Relaxed surfaces of LiGeSeS (P-1)

Miller indices refer to the conventional cell with roughly a = 8.3 Å, b = 11.8 Å, c = 12.1 Å, alpha = 65.8°, beta = 79.0°, gamma = 85.2°. A slab's termination, or an adsorbate's site, needn't be the most stable one. Unless it was free, the lattice is the bulk crystal's, which may come from another functional.

A (012) slab (24 Ge, 24 Li, 24 S and 24 Se atoms), relaxed in r2SCAN+rVV10:
96
Lattice="8.3248 0 0 -0.318 21.7207 0 0 0 25.668" pbc="T T F"
Li 4.114 15.148 7.646
Li 5.163 11.447 7.694
Li 1.274 0.854 7.754
Se 1.413 14.296 7.845
Se 5.29 3.202 8.029
Se 0.517 17.904 7.995
Se 4.585 6.88 8.134
Se 2.708 10.731 8.287
Se 6.824 21.638 8.301
S 6.917 9.969 8.356
S 2.763 21.057 8.383
S 4.61 17.276 8.547
S 0.626 6.493 8.713
S 5.632 13.582 8.667
S 1.666 2.904 8.85
Ge 5.617 8.59 9.444
Ge 1.491 19.616 9.382
Ge 5.327 5.071 9.527
Li 0.532 8.803 9.53
Ge 2.051 12.703 9.516
Ge 1.114 16.098 9.453
Ge 6.357 1.803 9.6
Li 6.664 17.451 9.789
Li 3.061 1.34 10.02
Li 6.962 11.865 9.96
Li 2.554 6.431 10.135
Li 4.552 20.487 10.132
Ge 7.54 5.858 10.179
Ge 3.305 16.795 10.191
Ge 3.716 9.792 10.304
Ge 4.216 13.382 10.331
Ge 7.862 20.696 10.269
Ge 0.194 2.584 10.369
S 8.011 15.833 11.042
S 0.687 12.258 11.121
S 5.114 1.097 11.26
S 4.077 4.9 11.297
S 6.464 19.4 11.297
Se 6.754 7.809 11.406
S 2.227 8.678 11.383
Se 2.594 18.771 11.363
Se 0.738 0.663 11.748
Se 4.77 11.499 11.69
Se 8.201 4.344 11.946
Se 4.002 15.206 11.851
Li -0.031 17.857 12.617
Li 1.031 14.322 12.743
Li 4.607 6.895 12.808
Li 5.573 3.506 12.925
Li 1.996 10.933 12.86
Li 6.316 21.691 13.051
Se 6.727 13.484 13.722
Se 2.602 2.621 13.817
Se 5.865 17.164 13.92
Se 1.833 6.328 13.978
S 4.376 9.149 14.285
Se 8.174 10.018 14.262
Se 3.692 20.777 14.305
S 2.526 12.928 14.371
S 1.489 16.73 14.408
S -0.178 20.148 14.371
S 5.917 5.569 14.547
S 6.917 1.995 14.626
Ge 2.387 4.445 15.337
Ge 6.409 15.243 15.299
Ge 2.887 8.036 15.364
Ge 6.749 18.852 15.399
Ge 3.298 1.032 15.477
Li 4.049 11.396 15.533
Ge 7.388 11.97 15.489
Li 1.733 19.061 15.536
Li 3.543 16.487 15.648
Li 7.966 5.962 15.708
Li 8.265 0.376 15.879
Li 6.072 9.024 16.138
Ge 1.276 12.756 16.141
Ge 0.247 16.025 16.068
Ge 5.49 1.729 16.215
Ge 4.552 5.124 16.152
Ge 0.986 9.237 16.224
Ge 4.795 19.932 16.286
S 4.938 14.924 16.818
S 0.971 4.246 17.001
S 5.977 11.335 16.955
S 1.993 0.551 17.121
S 8.012 7.859 17.312
S 3.522 18.491 17.285
Se 3.896 7.096 17.381
Se 7.786 17.91 17.367
Se 2.019 10.948 17.534
Se 1.313 14.625 17.639
Se 5.769 21.644 17.673
Se 5.19 3.531 17.823
Li 5.329 16.973 17.914
Li 2.49 2.679 18.022
Li 1.441 6.38 17.974

A (111) slab (24 Ge, 24 Li, 24 S and 24 Se atoms), relaxed in r2SCAN+rVV10:
96
Lattice="13.0011 0 0 -5.9013 11.9349 0 0 0 27.4397" pbc="T T F"
Li 11.662 1.113 7.442
Li 5.617 4.639 7.91
Li 2.658 10.579 7.903
Se 3.368 0.447 8.035
Se 0.383 6.438 8.044
Se 7.075 10.779 8.301
Se 10.048 4.722 8.386
S 0.114 2.607 8.514
S -2.866 8.57 8.585
S 9.723 0.552 8.678
Se 6.581 2.189 8.689
Se 3.613 8.182 8.679
S 3.449 4.289 8.793
S 6.691 6.502 8.827
S 0.51 10.303 8.787
Ge 1.223 0.806 8.987
Ge -1.8 6.767 8.975
Ge 4.24 2.321 9.223
Ge 1.255 8.306 9.218
Ge 8.239 5.367 9.801
Ge 5.294 11.334 9.822
Li 8.177 8.593 10.136
Li 11.153 2.849 10.198
Li -1.738 10.142 10.185
Li 1.299 4.367 10.404
Li 4.617 5.951 10.521
Li 1.516 11.905 10.551
Ge 7.4 3.306 10.702
Ge 4.412 9.274 10.698
Ge -1.662 6.283 11.342
Ge 1.304 0.338 11.351
Ge 4.363 1.945 11.604
Ge 1.39 7.894 11.588
Se 11.939 0.512 11.821
S 8.837 2.09 11.779
S 5.876 8.138 11.808
S -3.811 10.327 11.827
S -0.873 4.348 11.905
Se 8.98 6.421 11.853
S 2.484 6.092 12.071
S 5.476 0.166 12.184
Se 5.604 3.917 12.2
Se 2.63 9.891 12.191
Se 2.176 2.253 12.502
Se -0.787 8.217 12.491
Li 9.964 3.993 13.046
Li 7.09 9.988 12.991
Li 7.149 1.687 13.546
Li 4.529 8.344 13.894
Li 4.588 0.043 14.449
Li 1.714 6.038 14.394
Se -0.536 1.813 14.949
Se -3.499 7.778 14.938
Se 9.048 0.139 15.249
Se 6.074 6.114 15.24
S 6.202 9.865 15.255
S 9.194 3.938 15.369
S -0.45 5.682 15.535
S 5.802 1.892 15.632
Se 2.699 3.61 15.587
Se -0.261 9.518 15.619
S -3.413 11.639 15.612
S 2.841 7.941 15.66
Ge 7.316 8.086 15.836
Ge 10.288 2.136 15.852
Ge 0.339 3.748 16.097
Ge -2.627 9.693 16.089
Ge 7.266 0.757 16.741
Ge 4.279 6.725 16.738
Li 7.061 4.079 16.918
Li 4.261 10.061 16.889
Li -2.622 5.663 17.036
Li 0.525 7.182 17.241
Li 3.501 1.438 17.303
Li -5.486 11.824 17.254
Ge 3.439 4.663 17.638
Ge 0.483 10.632 17.618
Ge 10.423 1.724 18.222
Ge 7.438 7.709 18.217
Ge 0.477 3.264 18.465
Ge -2.546 9.225 18.452
S 4.988 3.528 18.613
S 8.23 5.741 18.647
S 5.267 11.662 18.653
Se 8.065 1.848 18.761
Se 5.097 7.842 18.751
S 1.955 9.478 18.762
S 1.543 1.46 18.855
S -1.436 7.424 18.926
Se 1.63 5.309 19.054
Se -1.298 11.186 19.139
Se -1.706 3.593 19.396
Se -4.691 9.583 19.405
Li 6.061 5.391 19.53
Li 3.119 11.387 19.536
Li 0.016 8.917 19.998

A (001) slab (12 Ge, 12 Li, 12 S and 12 Se atoms), relaxed in r2SCAN+rVV10 with the first 20 atoms held:
48
Lattice="8.3248 0 0 0.9946 11.7947 0 0 0 26.0742" pbc="T T F"
S 4.858 2.782 10.615
Se 0.796 8.854 10.741
Se 2.579 11.679 11.587
Li 6.886 3.612 11.669
S 6.778 6.087 11.923
Ge 1.367 2.223 12.052
Li 6.577 8.963 12.223
Ge 3.56 3.189 12.298
Se 2.882 5.509 12.394
S 6.954 11.47 12.517
S 8.292 2.884 13.557
Se 4.039 8.845 13.68
Ge 3.362 11.164 13.776
Li 8.67 5.39 13.851
Ge 4.56 0.335 14.022
S 8.468 8.267 14.151
Li 8.36 10.742 14.405
Se 4.342 2.675 14.488
Se 6.126 5.499 15.334
S 2.064 11.572 15.459
S 1.982 9.677 7.208
Se 7.069 6.457 8.256
Ge 8.827 10.264 8.562
S 3.197 5.814 8.67
Ge 6.758 8.817 8.652
Li 3.462 3.437 8.805
Li 2.936 8.303 8.858
Se 7.027 0.512 9.007
Se 0.871 3.085 9.838
S 5.091 9.138 9.983
Li 5.049 6.412 10.193
Ge 1.808 5.279 10.258
Li 4.933 0.19 10.436
Ge 8.185 6.657 10.359
Li 0.994 2.369 15.639
Ge 7.061 7.697 15.715
Ge 5.113 9.074 15.816
Li 1.873 7.942 15.881
S 1.83 5.215 16.091
Se 6.05 11.269 16.236
Se 7.225 2.047 17.067
Li 3.985 6.051 17.216
Li 3.459 10.916 17.27
Ge 8.488 5.537 17.422
S 3.724 8.539 17.404
Ge 6.419 4.089 17.512
Se 8.177 7.897 17.818
S 4.939 4.676 18.866

A (111) slab (36 Ge, 36 Li, 36 S and 36 Se atoms), relaxed in r2SCAN+rVV10 with the first 54 atoms held:
144
Lattice="13.0011 0 0 -5.9013 11.9349 0 0 0 34.3184" pbc="T T F"
Li 9.914 4.006 13.037
Li 7.092 9.973 12.993
Li 7.125 1.64 13.531
Li 4.553 8.391 13.909
Li 4.587 0.057 14.446
Li 1.765 6.025 14.403
Se -0.482 1.82 14.968
Se -3.444 7.768 14.953
Se 9.093 0.16 15.203
Se 6.164 6.078 15.239
S 6.225 9.843 15.277
S 9.276 3.96 15.383
S 5.821 1.902 15.624
Se 2.761 3.538 15.609
S -0.349 5.699 15.628
S 2.897 7.863 15.643
Se -0.205 9.528 15.592
S -3.389 11.604 15.661
Ge 7.363 8.075 15.837
Ge 10.332 2.132 15.856
Ge 0.412 3.734 16.097
Ge -2.551 9.666 16.105
Ge 7.314 0.769 16.706
Ge 4.379 6.703 16.724
Li 7.238 4.106 16.979
Li -2.578 5.64 17.011
Li 4.218 10.044 17.024
Li 3.599 1.311 17.34
Li 0.719 7.309 17.295
Li -5.487 11.713 17.307
Ge 3.524 4.648 17.612
Ge 0.558 10.649 17.595
Ge 10.426 1.684 18.222
Ge 7.488 7.686 18.213
Ge 0.506 3.286 18.462
Ge -2.427 9.278 18.481
Se 8.077 1.879 18.71
S 5.016 3.515 18.695
S 8.326 5.748 18.657
Se 5.142 7.824 18.727
S 2.039 9.49 18.675
S 5.285 11.654 18.691
S 1.562 1.457 18.936
S -1.289 7.509 19.041
Se 1.745 5.257 19.115
Se -1.227 11.275 19.08
Se -1.681 3.598 19.351
Se -4.62 9.584 19.365
Li 6.251 5.36 19.872
Li 3.172 11.328 19.916
Li 0.383 8.962 20.41
Li 3.713 3.777 20.787
Li 0.924 1.412 21.281
Li -2.155 7.379 21.325
Li 11.637 1.113 7.463
Li 5.602 4.641 7.91
Li 2.644 10.569 7.91
Se 3.342 0.444 8.035
Se 0.367 6.429 8.054
Se 7.055 10.777 8.318
Se 10.03 4.716 8.396
S 0.091 2.605 8.535
S -2.878 8.564 8.597
S 9.701 0.543 8.7
Se 6.563 2.187 8.686
Se 3.598 8.177 8.688
S 3.43 4.286 8.782
S 6.673 6.505 8.828
S 0.494 10.296 8.791
Ge 1.204 0.803 9.001
Ge -1.815 6.758 8.987
Ge 4.22 2.319 9.217
Ge 1.239 8.3 9.226
Ge 8.218 5.368 9.805
Ge 5.275 11.327 9.842
Li 8.162 8.591 10.142
Li 11.128 2.843 10.224
Li -1.747 10.135 10.197
Li 1.27 4.364 10.395
Li 4.592 5.942 10.519
Li 1.505 11.897 10.548
Ge 7.377 3.306 10.699
Ge 4.395 9.264 10.711
Ge 1.289 0.332 11.363
Ge -1.681 6.275 11.355
Ge 4.346 1.943 11.597
Ge 1.372 7.88 11.595
Se 11.925 0.504 11.842
S 8.815 2.094 11.782
S 5.863 8.129 11.817
S -3.819 10.323 11.837
S -0.9 4.343 11.932
Se 8.958 6.42 11.86
S 2.459 6.069 12.055
S 5.457 0.159 12.173
Se 5.581 3.915 12.195
Se 2.613 9.875 12.205
Se 2.166 2.248 12.51
Se -0.802 8.207 12.5
Se 8.671 3.17 21.808
Se 5.738 9.146 21.818
Se 5.256 1.502 22.123
S 5.38 5.259 22.146
Se 2.323 7.477 22.113
S 2.477 11.284 22.263
S 11.738 1.075 22.386
S 2.023 3.323 22.536
Se -1.088 4.914 22.477
S 8.755 7.03 22.482
S -0.926 9.223 22.501
Se -4.021 10.933 22.458
Ge 6.492 3.474 22.721
Ge 3.564 9.472 22.724
Ge 9.548 5.085 22.955
Ge 6.618 11.077 22.963
Ge 3.461 2.112 23.619
Ge 0.541 8.089 23.607
Li 3.431 5.455 23.771
Li 0.344 11.411 23.8
Li 9.568 1.053 23.924
Li -0.29 2.575 24.094
Li 6.683 7.217 24.121
Li -3.225 8.762 24.177
Ge 2.62 0.049 24.513
Ge -0.338 6.025 24.476
Ge 6.617 3.099 25.102
Ge 3.697 9.052 25.092
Ge 9.634 4.615 25.318
Ge 6.752 10.594 25.332
S 7.408 1.132 25.536
S 4.442 7.056 25.528
S -1.737 10.847 25.49
Se 4.275 3.23 25.633
S 1.137 4.874 25.618
Se 1.338 9.175 25.63
S 7.815 8.788 25.721
S 10.747 2.813 25.783
Se 0.808 0.702 25.922
Se -2.118 6.576 26.001
Se 7.495 4.974 26.283
Se 4.57 10.923 26.264
Li 5.236 0.777 26.409
Li 2.293 6.783 26.408
Li -0.799 4.305 26.856
